Relaxed point defects in CaAu4Sn12 (Im-3)

Each is one defect in a periodic cell, named by the atoms that it adds and removes. Nearby atoms may have rearranged, and its site needn't be the most stable one. Unless it was free, the lattice is the bulk crystal's, which may come from another functional.

One Sn vacancy (Au12Ca3Sn35), relaxed in r2SCAN:
50
Lattice="0 -9.6232 0 0 0 9.6232 -14.4348 24.058 -14.4348" pbc="T T T"
Sn -12.964 19.244 -11.069
Sn -11.241 15.905 -9.662
Ca -9.618 9.658 -9.6
Sn -11.099 12.991 -9.617
Sn -12.975 19.285 -8.133
Au -7.243 12.001 -7.218
Au -12.042 12.063 -7.208
Au -12.014 16.89 -7.225
Sn -8.162 4.801 -6.295
Sn -9.595 8.157 -6.328
Sn -9.65 11.11 -6.285
Sn -11.108 14.471 -6.282
Sn -6.185 1.489 -4.823
Ca -4.817 4.847 -4.788
Sn -6.31 8.168 -4.826
Sn -12.968 17.752 -4.801
Sn -12.936 20.671 -4.817
Sn -9.541 8.149 -3.415
Sn -9.624 11.099 -3.365
Sn -8.205 4.802 -3.343
Sn -11.16 14.483 -3.331
Au -2.421 2.456 -2.414
Au -7.192 7.189 -2.406
Au -12.003 12.028 -2.414
Au -7.227 12.014 -2.434
Au -11.991 16.903 -2.422
Sn -3.326 0.036 -1.47
Sn -4.84 3.345 -1.516
Sn -4.785 6.299 -1.473
Sn -6.273 9.612 -1.484
Sn -1.467 -6.306 0.011
Sn -1.499 -3.387 -0.005
Sn -8.25 6.3 -0.011
Sn -8.125 12.98 -0.014
Ca 0 -0.278 0.091
Sn -4.894 3.338 1.397
Sn -4.811 6.287 1.446
Sn -3.275 0.048 1.481
Sn -6.229 9.614 1.468
Au -2.432 -2.407 2.398
Au -2.444 2.469 2.39
Au -7.208 7.202 2.378
Sn -1.471 -4.814 3.366
Sn 0 -1.693 3.389
Sn -3.336 -1.444 4.818
Sn -3.194 1.47 4.773
Sn -1.46 -4.773 6.302
Sn 0 -1.444 6.269
Sn 0 -8.186 6.516
Au -2.393 -2.372 7.227
